Relaxed structures: amorphous Y0.8Sm0.2O1.5 on GaN

The learned potential PET-MAD made the insulator by melting and quenching. DFT then relaxed each cell, the stacks only partly.

A periodic stack with two interfaces, and hydrogen caps where the channel is cut (Ga120H18N120O69Sm8Y32), relaxed in r2SCAN:
367
Lattice="9.5674 5.5237 0 -9.5674 5.5237 0 0 0 45.8741" pbc="T T T"
Ga -1.501 8.287 0.03
Ga -1.552 2.807 0.056
Ga -3.263 5.503 0.111
Ga -4.691 8.297 0.451
N 3.217 1.874 0.595
N -7.951 4.592 0.579
N 1.535 4.578 0.571
N 7.941 4.608 0.627
N 3.271 7.257 0.615
N 0.085 7.37 0.645
N 0.029 1.827 0.666
N -3.148 1.878 0.671
N -4.863 4.577 0.678
N 4.842 4.626 0.683
N -1.609 4.672 0.666
N -3.105 7.366 0.714
Ga 1.576 4.601 2.547
Ga 1.595 10.122 2.546
Ga -3.184 1.849 2.595
Ga 0.003 1.837 2.59
Ga 3.163 1.829 2.606
Ga -4.805 4.593 2.601
Ga -1.587 4.613 2.594
Ga 4.793 4.641 2.642
Ga 7.966 4.609 2.572
Ga 0.02 7.359 2.579
Ga 3.201 7.353 2.566
Ga -3.152 7.354 2.666
N 0 0 3.237
N -4.784 2.762 3.237
N -1.595 2.762 3.237
N 1.595 2.762 3.237
N 4.784 2.762 3.237
N -6.378 5.524 3.237
N -3.189 5.524 3.237
N 0 5.524 3.237
N 3.189 5.524 3.237
N 6.378 5.524 3.237
N -1.595 8.286 3.237
N 1.595 8.286 3.237
Ga 0 0 5.194
Ga -4.784 2.762 5.194
Ga -1.595 2.762 5.194
Ga 1.595 2.762 5.194
Ga 4.784 2.762 5.194
Ga -6.378 5.524 5.194
Ga -3.189 5.524 5.194
Ga 0 5.524 5.194
Ga 3.189 5.524 5.194
Ga 6.378 5.524 5.194
Ga -1.595 8.286 5.194
Ga 1.595 8.286 5.194
N -3.189 1.841 5.835
N 0 1.841 5.835
N 3.189 1.841 5.835
N -7.973 4.603 5.835
N -4.784 4.603 5.835
N -1.595 4.603 5.835
N 1.595 4.603 5.835
N 4.784 4.603 5.835
N 7.973 4.603 5.835
N -3.189 7.365 5.835
N 0 7.365 5.835
N 3.189 7.365 5.835
Ga -3.189 1.841 7.792
Ga 0 1.841 7.792
Ga 3.189 1.841 7.792
Ga -7.973 4.603 7.792
Ga -4.784 4.603 7.792
Ga -1.595 4.603 7.792
Ga 1.595 4.603 7.792
Ga 4.784 4.603 7.792
Ga 7.973 4.603 7.792
Ga -3.189 7.365 7.792
Ga 0 7.365 7.792
Ga 3.189 7.365 7.792
N 0 0 8.432
N -4.784 2.762 8.432
N -1.595 2.762 8.432
N 1.595 2.762 8.432
N 4.784 2.762 8.432
N -6.378 5.524 8.432
N -3.189 5.524 8.432
N 0 5.524 8.432
N 3.189 5.524 8.432
N 6.378 5.524 8.432
N -1.595 8.286 8.432
N 1.595 8.286 8.432
Ga 0 0 10.389
Ga -4.784 2.762 10.389
Ga -1.595 2.762 10.389
Ga 1.595 2.762 10.389
Ga 4.784 2.762 10.389
Ga -6.378 5.524 10.389
Ga -3.189 5.524 10.389
Ga 0 5.524 10.389
Ga 3.189 5.524 10.389
Ga 6.378 5.524 10.389
Ga -1.595 8.286 10.389
Ga 1.595 8.286 10.389
N -3.189 1.841 11.029
N 0 1.841 11.029
N 3.189 1.841 11.029
N -7.973 4.603 11.029
N -4.784 4.603 11.029
N -1.595 4.603 11.029
N 1.595 4.603 11.029
N 4.784 4.603 11.029
N 7.973 4.603 11.029
N -3.189 7.365 11.029
N 0 7.365 11.029
N 3.189 7.365 11.029
H -3.189 1.841 12.049
H 0 1.841 12.049
H 3.189 1.841 12.049
H -7.973 4.603 12.049
H -1.595 4.603 12.049
H 4.784 4.603 12.049
H -3.189 7.365 12.049
H 0 7.365 12.049
H 3.189 7.365 12.049
H -3.189 1.841 16.009
H 0 1.841 16.009
H 3.189 1.841 16.009
H -7.973 4.603 16.009
H -1.595 4.603 16.009
H 4.784 4.603 16.009
H -3.189 7.365 16.009
H 0 7.365 16.009
H 3.189 7.365 16.009
N -3.189 1.841 17.029
N 0 1.841 17.029
N 3.189 1.841 17.029
N -7.973 4.603 17.029
N -4.784 4.603 17.029
N -1.595 4.603 17.029
N 1.595 4.603 17.029
N 4.784 4.603 17.029
N 7.973 4.603 17.029
N -3.189 7.365 17.029
N 0 7.365 17.029
N 3.189 7.365 17.029
Ga 0 0 17.669
Ga -4.784 2.762 17.669
Ga -1.595 2.762 17.669
Ga 1.595 2.762 17.669
Ga 4.784 2.762 17.669
Ga -6.378 5.524 17.669
Ga -3.189 5.524 17.669
Ga 0 5.524 17.669
Ga 3.189 5.524 17.669
Ga 6.378 5.524 17.669
Ga -1.595 8.286 17.669
Ga 1.595 8.286 17.669
N 0 0 19.626
N -4.784 2.762 19.626
N -1.595 2.762 19.626
N 1.595 2.762 19.626
N 4.784 2.762 19.626
N -6.378 5.524 19.626
N -3.189 5.524 19.626
N 0 5.524 19.626
N 3.189 5.524 19.626
N 6.378 5.524 19.626
N -1.595 8.286 19.626
N 1.595 8.286 19.626
Ga -3.189 1.841 20.266
Ga 0 1.841 20.266
Ga 3.189 1.841 20.266
Ga -7.973 4.603 20.266
Ga -4.784 4.603 20.266
Ga -1.595 4.603 20.266
Ga 1.595 4.603 20.266
Ga 4.784 4.603 20.266
Ga 7.973 4.603 20.266
Ga -3.189 7.365 20.266
Ga 0 7.365 20.266
Ga 3.189 7.365 20.266
N -3.189 1.841 22.223
N 0 1.841 22.223
N 3.189 1.841 22.223
N -7.973 4.603 22.223
N -4.784 4.603 22.223
N -1.595 4.603 22.223
N 1.595 4.603 22.223
N 4.784 4.603 22.223
N 7.973 4.603 22.223
N -3.189 7.365 22.223
N 0 7.365 22.223
N 3.189 7.365 22.223
Ga 0 0 22.863
Ga -4.784 2.762 22.863
Ga -1.595 2.762 22.863
Ga 1.595 2.762 22.863
Ga 4.784 2.762 22.863
Ga -6.378 5.524 22.863
Ga -3.189 5.524 22.863
Ga 0 5.524 22.863
Ga 3.189 5.524 22.863
Ga 6.378 5.524 22.863
Ga -1.595 8.286 22.863
Ga 1.595 8.286 22.863
N 0 0 24.82
N -4.784 2.762 24.82
N -1.595 2.762 24.82
N 1.595 2.762 24.82
N 4.784 2.762 24.82
N -6.378 5.524 24.82
N -3.189 5.524 24.82
N 0 5.524 24.82
N 3.189 5.524 24.82
N 6.378 5.524 24.82
N -1.595 8.286 24.82
N 1.595 8.286 24.82
Ga -0.023 1.848 25.414
Ga 7.948 4.59 25.45
Ga -6.357 7.356 25.432
Ga -3.184 1.839 25.489
Ga -4.783 4.615 25.469
Ga -1.618 4.598 25.507
Ga 1.593 4.639 25.455
Ga 4.793 4.602 25.488
Ga -3.185 7.361 25.528
Ga -0.007 7.37 25.482
Ga 3.182 7.369 25.466
Ga 1.614 10.107 25.461
N -3.174 1.847 27.419
N -0.013 1.84 27.423
N 3.171 1.854 27.378
N -1.676 4.569 27.449
N 4.821 4.601 27.421
N 7.959 4.611 27.401
N -4.846 4.658 27.383
N -0.032 7.355 27.398
N 3.161 7.37 27.38
N 1.589 10.094 27.438
N 1.577 4.646 27.46
N -3.196 7.376 27.494
Ga 1.589 2.789 27.725
Ga -0.004 11.019 27.765
Ga -4.803 2.795 27.953
Ga 4.754 2.769 28.118
Ga -0.115 5.533 28.057
Ga -6.416 5.554 28.117
Ga 3.263 5.551 28.061
Ga 6.397 5.553 28.133
Ga 1.564 8.228 28.141
Ga -1.623 2.747 28.214
Ga -3.28 5.524 28.159
Ga -1.566 8.29 28.16
O -4.799 2.9 29.729
O 4.49 2.748 29.91
O -0.295 5.46 29.868
O 3.418 5.624 29.871
O -6.621 5.759 29.908
O 1.387 8.044 29.925
O -1.461 8.593 29.935
O -1.331 2.641 30.008
O -3.5 5.393 29.99
O 6.524 5.609 29.963
Y 1.52 5.981 30.882
Y -1.929 4.558 31.095
Y 4.827 6.778 31.09
Y -5.452 4.418 31.159
Sm -3.32 9.014 31.18
Y 2.971 2.123 31.417
Y 0.126 8.812 31.641
Y -1.713 1.055 31.744
O 1.665 3.887 31.728
O -9.444 5.465 31.859
O 3.265 7.999 31.999
O -3.079 2.822 32.051
O 5.971 5.437 32.501
O -6.409 5.793 32.69
O 0.578 6.556 32.749
O -1.717 8.483 32.655
O 4.574 2.761 32.769
O -2.884 5.5 33.109
Y 1.377 4.404 33.777
Y -8.677 5.843 33.91
O -1.277 1.317 34.146
Y -4.768 6.398 34.078
Y -1.324 6.894 34.084
Y 2.808 8.003 34.085
Sm -2.662 3.368 34.24
O 0.925 9.088 34.173
O 1.816 2.338 34.317
Sm 5.175 4.403 34.343
O -4.941 3.778 34.464
O -0.665 4.566 34.528
O 3.13 5.753 34.456
O -3.324 7.922 35.044
O -5.685 6.134 36.106
O -8.854 5.556 36.168
O -0.547 6.93 36.192
O 3.817 3.693 36.364
O 5.885 5.608 36.409
O 2.821 8.13 36.444
Y 2.217 2.048 36.469
O -2.871 3.947 36.509
Y 8.224 6.296 36.536
Y -5.066 4.162 36.635
Y 0.552 8.786 36.577
Y 3.396 5.873 36.735
Y -0.734 4.694 36.773
O 0.008 2.621 37.074
Sm -3.49 8.602 37.181
O -1.38 9.642 37.532
O 1.49 5.219 37.883
O 2.383 2.33 38.676
O -1.519 1.065 38.807
O 3.803 6.462 38.833
O -3.485 6.982 38.845
O -5.181 4.443 38.935
O 0.878 8.391 38.926
O -1.173 4.655 38.972
O 5.084 4.073 39.107
Y 0.1 2.485 39.35
Sm 5.955 6.116 39.419
Y 2.909 4.25 39.459
Y 0.28 6.192 39.594
Y -0.497 10.117 39.633
Y -3.132 5.04 39.749
Sm 2.982 8.319 39.792
Y -6.253 6.265 39.888
O -8.472 6.049 40.08
O 0.989 4.278 40.6
Y -3.663 8.281 40.605
O 7.088 4.686 40.831
O -1.221 7.012 41.113
O 3.543 2.769 41.194
O 2.02 6.833 41.343
O 5.129 7.396 41.26
O -6.684 4.567 41.405
O -4.322 6.197 41.367
O -0.582 1.932 41.714
O -0.018 9.632 41.813
O -2.622 4.288 41.912
Y -8.459 5.872 42.427
Y -2.591 2.213 42.651
Sm 0.235 3.828 42.691
Y 0.492 7.731 42.658
Y -5.02 4.602 42.771
Y -2.344 6.371 42.907
Sm 3.734 6.679 42.948
O -3.621 8.422 42.871
Y 7.605 4.415 42.974
Y 3.83 2.587 43.272
O 1.618 2.579 43.919
O -0.198 5.745 43.891
O -6.508 5.846 43.911
O -4.599 2.802 44.012
O 6.281 5.875 43.969
O 3.396 4.774 44.071
O 9.305 5.484 44.07
O 2.105 7.989 44.053
O -1.287 8.151 44.083
O -1.396 3.09 44.176
O -3.834 5.8 44.292
Ga 1.551 2.734 45.774
Ga 3.191 5.377 45.847
Ga -6.384 5.543 45.755
Ga 9.551 5.522 45.849
Ga -0.045 5.571 45.762
Ga 6.391 5.61 45.808
Ga 1.709 8.242 45.837
Ga -4.737 2.754 45.863

A periodic stack with two interfaces, and hydrogen caps where the channel is cut (Ga120H18N120O69Sm8Y32), relaxed in r2SCAN:
367
Lattice="9.5674 5.5237 0 -9.5674 5.5237 0 0 0 46.4383" pbc="T T T"
Ga 4.72 2.794 0.001
Ga 6.382 5.594 0.009
Ga -0.011 0.012 0.325
Ga 3.18 5.544 0.307
N -3.225 1.897 0.641
N -0.054 1.87 0.632
N -4.796 4.618 0.643
N -1.578 4.62 0.606
N 7.954 4.6 0.634
N -3.237 7.401 0.614
N -0.059 7.406 0.613
N 3.125 7.398 0.647
N 3.144 1.869 0.666
N -7.964 4.636 0.665
N 1.58 4.617 0.658
N 4.795 4.653 0.68
Ga -1.596 4.606 2.549
Ga 3.186 1.842 2.589
Ga -3.192 1.857 2.572
Ga -0.013 1.866 2.606
Ga -7.953 4.601 2.62
Ga -4.778 4.608 2.569
Ga 1.576 4.6 2.617
Ga 4.797 4.599 2.627
Ga -3.192 7.364 2.554
Ga -0.015 7.37 2.557
Ga 3.185 7.388 2.612
Ga -1.611 10.108 2.607
N 0 0 3.237
N -4.784 2.762 3.237
N -1.595 2.762 3.237
N 1.595 2.762 3.237
N 4.784 2.762 3.237
N -6.378 5.524 3.237
N -3.189 5.524 3.237
N 0 5.524 3.237
N 3.189 5.524 3.237
N 6.378 5.524 3.237
N -1.595 8.286 3.237
N 1.595 8.286 3.237
Ga 0 0 5.194
Ga -4.784 2.762 5.194
Ga -1.595 2.762 5.194
Ga 1.595 2.762 5.194
Ga 4.784 2.762 5.194
Ga -6.378 5.524 5.194
Ga -3.189 5.524 5.194
Ga 0 5.524 5.194
Ga 3.189 5.524 5.194
Ga 6.378 5.524 5.194
Ga -1.595 8.286 5.194
Ga 1.595 8.286 5.194
N -3.189 1.841 5.835
N 0 1.841 5.835
N 3.189 1.841 5.835
N -7.973 4.603 5.835
N -4.784 4.603 5.835
N -1.595 4.603 5.835
N 1.595 4.603 5.835
N 4.784 4.603 5.835
N 7.973 4.603 5.835
N -3.189 7.365 5.835
N 0 7.365 5.835
N 3.189 7.365 5.835
Ga -3.189 1.841 7.792
Ga 0 1.841 7.792
Ga 3.189 1.841 7.792
Ga -7.973 4.603 7.792
Ga -4.784 4.603 7.792
Ga -1.595 4.603 7.792
Ga 1.595 4.603 7.792
Ga 4.784 4.603 7.792
Ga 7.973 4.603 7.792
Ga -3.189 7.365 7.792
Ga 0 7.365 7.792
Ga 3.189 7.365 7.792
N 0 0 8.432
N -4.784 2.762 8.432
N -1.595 2.762 8.432
N 1.595 2.762 8.432
N 4.784 2.762 8.432
N -6.378 5.524 8.432
N -3.189 5.524 8.432
N 0 5.524 8.432
N 3.189 5.524 8.432
N 6.378 5.524 8.432
N -1.595 8.286 8.432
N 1.595 8.286 8.432
Ga 0 0 10.389
Ga -4.784 2.762 10.389
Ga -1.595 2.762 10.389
Ga 1.595 2.762 10.389
Ga 4.784 2.762 10.389
Ga -6.378 5.524 10.389
Ga -3.189 5.524 10.389
Ga 0 5.524 10.389
Ga 3.189 5.524 10.389
Ga 6.378 5.524 10.389
Ga -1.595 8.286 10.389
Ga 1.595 8.286 10.389
N -3.189 1.841 11.029
N 0 1.841 11.029
N 3.189 1.841 11.029
N -7.973 4.603 11.029
N -4.784 4.603 11.029
N -1.595 4.603 11.029
N 1.595 4.603 11.029
N 4.784 4.603 11.029
N 7.973 4.603 11.029
N -3.189 7.365 11.029
N 0 7.365 11.029
N 3.189 7.365 11.029
H -3.189 1.841 12.049
H 0 1.841 12.049
H 3.189 1.841 12.049
H -7.973 4.603 12.049
H -1.595 4.603 12.049
H 4.784 4.603 12.049
H -3.189 7.365 12.049
H 0 7.365 12.049
H 3.189 7.365 12.049
H -3.189 1.841 16.009
H 0 1.841 16.009
H 3.189 1.841 16.009
H -7.973 4.603 16.009
H -1.595 4.603 16.009
H 4.784 4.603 16.009
H -3.189 7.365 16.009
H 0 7.365 16.009
H 3.189 7.365 16.009
N -3.189 1.841 17.029
N 0 1.841 17.029
N 3.189 1.841 17.029
N -7.973 4.603 17.029
N -4.784 4.603 17.029
N -1.595 4.603 17.029
N 1.595 4.603 17.029
N 4.784 4.603 17.029
N 7.973 4.603 17.029
N -3.189 7.365 17.029
N 0 7.365 17.029
N 3.189 7.365 17.029
Ga 0 0 17.669
Ga -4.784 2.762 17.669
Ga -1.595 2.762 17.669
Ga 1.595 2.762 17.669
Ga 4.784 2.762 17.669
Ga -6.378 5.524 17.669
Ga -3.189 5.524 17.669
Ga 0 5.524 17.669
Ga 3.189 5.524 17.669
Ga 6.378 5.524 17.669
Ga -1.595 8.286 17.669
Ga 1.595 8.286 17.669
N 0 0 19.626
N -4.784 2.762 19.626
N -1.595 2.762 19.626
N 1.595 2.762 19.626
N 4.784 2.762 19.626
N -6.378 5.524 19.626
N -3.189 5.524 19.626
N 0 5.524 19.626
N 3.189 5.524 19.626
N 6.378 5.524 19.626
N -1.595 8.286 19.626
N 1.595 8.286 19.626
Ga -3.189 1.841 20.266
Ga 0 1.841 20.266
Ga 3.189 1.841 20.266
Ga -7.973 4.603 20.266
Ga -4.784 4.603 20.266
Ga -1.595 4.603 20.266
Ga 1.595 4.603 20.266
Ga 4.784 4.603 20.266
Ga 7.973 4.603 20.266
Ga -3.189 7.365 20.266
Ga 0 7.365 20.266
Ga 3.189 7.365 20.266
N -3.189 1.841 22.223
N 0 1.841 22.223
N 3.189 1.841 22.223
N -7.973 4.603 22.223
N -4.784 4.603 22.223
N -1.595 4.603 22.223
N 1.595 4.603 22.223
N 4.784 4.603 22.223
N 7.973 4.603 22.223
N -3.189 7.365 22.223
N 0 7.365 22.223
N 3.189 7.365 22.223
Ga 0 0 22.863
Ga -4.784 2.762 22.863
Ga -1.595 2.762 22.863
Ga 1.595 2.762 22.863
Ga 4.784 2.762 22.863
Ga -6.378 5.524 22.863
Ga -3.189 5.524 22.863
Ga 0 5.524 22.863
Ga 3.189 5.524 22.863
Ga 6.378 5.524 22.863
Ga -1.595 8.286 22.863
Ga 1.595 8.286 22.863
N 0 0 24.82
N -4.784 2.762 24.82
N -1.595 2.762 24.82
N 1.595 2.762 24.82
N 4.784 2.762 24.82
N -6.378 5.524 24.82
N -3.189 5.524 24.82
N 0 5.524 24.82
N 3.189 5.524 24.82
N 6.378 5.524 24.82
N -1.595 8.286 24.82
N 1.595 8.286 24.82
Ga -0.008 1.829 25.401
Ga 4.787 4.603 25.445
Ga -6.362 7.338 25.424
Ga -4.777 4.605 25.453
Ga -1.596 4.604 25.496
Ga 1.586 4.627 25.457
Ga 7.97 4.606 25.481
Ga 6.386 7.349 25.454
Ga -3.171 7.38 25.489
Ga 0.008 7.365 25.511
Ga 3.193 7.376 25.495
Ga 1.586 10.106 25.488
N 0.055 1.822 27.332
N -4.748 4.604 27.381
N 4.777 4.563 27.36
N 7.992 4.64 27.418
N -6.375 7.248 27.384
N 6.453 7.287 27.38
N -3.124 7.432 27.449
N 1.56 10.025 27.44
N -1.614 4.574 27.47
N 1.576 4.604 27.454
N 0.041 7.322 27.465
N 3.26 7.37 27.456
Ga 1.645 2.737 27.723
Ga -1.527 2.688 28.015
Ga -4.648 2.756 28.009
Ga 3.235 5.503 28.046
Ga -3.203 5.587 28.036
Ga -4.798 8.264 28.024
Ga -6.4 5.364 28.059
Ga -9.537 5.533 28.054
Ga 6.342 5.453 28.073
Ga -1.48 8.369 28.145
Ga -0.052 5.511 28.196
Ga 1.638 8.185 28.204
O -1.205 2.525 29.833
O 4.303 2.657 29.76
O -4.119 2.842 29.771
O 3.255 5.424 29.836
O 0.124 0.309 29.868
O -6.443 4.89 29.852
O 6.19 5.234 29.92
O -3.279 5.819 29.888
O -1.061 8.677 29.924
O -0.248 5.536 30.045
O 1.803 7.97 30.094
Y -2.423 3.967 30.803
Y 7.747 6.193 30.995
Y -5.257 6.398 31.006
Y 3.833 8.387 31.106
Y 1.027 9.875 31.104
Y 4.614 4.299 31.247
Y -1.828 7.135 31.188
Y 1.693 5.705 31.253
O 2.443 3.587 31.827
O -3.788 7.794 31.963
Sm 0.753 2.088 32.154
O -7.206 6.113 32.16
O 3.589 6.612 32.237
O -4.679 4.507 32.303
O -2.358 2.31 32.384
O -1.688 5.127 32.477
O 9.133 5.373 32.553
O 1.937 9.023 33.087
O -1.205 7.973 33.151
O 1.475 5.513 33.502
O 4.97 4.36 33.616
Y -3.128 3.801 33.888
Y -6.251 5.114 33.927
Y 2.915 3.683 34.109
Y -3.425 8.049 34.094
O 1.001 2.561 34.212
Sm -0.575 6.031 34.258
Sm 2.734 7.203 34.315
Y -0.122 9.503 34.384
O -5.498 7.179 34.58
O -5.121 3.255 34.852
O -2.855 5.77 35.008
O 0.679 7.709 35.377
O -2.126 9.341 35.449
Y 7.13 6.124 35.545
O -2.087 2.805 35.664
O -0.376 0.38 36.037
O -7.075 4.944 36.015
O -0.185 5.009 36.175
Sm 0.439 2.862 36.345
O 2.82 3.729 36.285
O 2.983 6.705 36.777
Y -5.726 6.905 36.767
Y 3.649 8.866 37.001
Sm -2.43 4.705 37.06
O 6.216 5.665 37.37
Y 0.646 6.634 37.442
O -4.644 5.008 37.597
Y 4.086 4.89 37.658
O -4.362 8.279 37.738
Y -2.182 8.838 37.703
Sm -8.639 5.241 37.788
O 1.994 1.708 37.88
O -1.606 6.597 38.055
O -0.008 8.763 38.2
O -0.01 3.945 38.612
O 2.681 9.444 38.957
O -2.688 3.438 39.148
O -0.096 0.78 39.591
Y 6.871 6.623 39.583
O 4.674 7.121 39.59
Y 1.343 2.778 39.683
O 3.356 3.996 39.681
O 6.689 4.16 39.666
O 0.921 6.433 39.699
Y -4.637 4.077 39.863
Y -1.23 5.353 39.911
Y -4.304 8.169 40.048
O -3.485 6.009 40.273
Y 1.058 8.536 40.254
Sm 3.319 6.03 40.957
Y -0.059 0.38 41.72
O -2.043 1.35 41.663
O -0.342 9.214 41.795
O 0.963 2.686 41.869
O -7.427 5.513 42.042
O 2.12 7.671 42.007
O -4.49 3.852 42.084
O -1.169 5.556 42.113
O -4.542 7.728 42.195
O 4.911 5.554 42.364
Y -3.401 5.753 42.576
Sm 2.88 1.869 43.257
Y -6.528 3.81 43.303
Y 6.074 7.346 43.287
Y -0.037 7.549 43.328
Y -0.21 3.86 43.424
Y 5.959 3.899 43.444
O -1.726 2.749 44.488
O -1.782 8.364 44.456
O 1.347 2.808 44.625
O -3.144 5.535 44.597
O -6.385 5.634 44.608
O 6.48 5.636 44.649
O 0.266 5.662 44.579
O 4.49 8.18 44.605
O 1.372 8.584 44.617
O 4.411 3.112 44.682
Ga -1.66 2.796 46.334
Ga -1.665 8.286 46.303
Ga -4.833 2.796 46.39
Ga 1.568 2.778 46.421
Ga -3.202 5.54 46.366
Ga -6.355 5.567 46.42
Ga 0 5.571 46.387
Ga 1.53 8.326 46.403
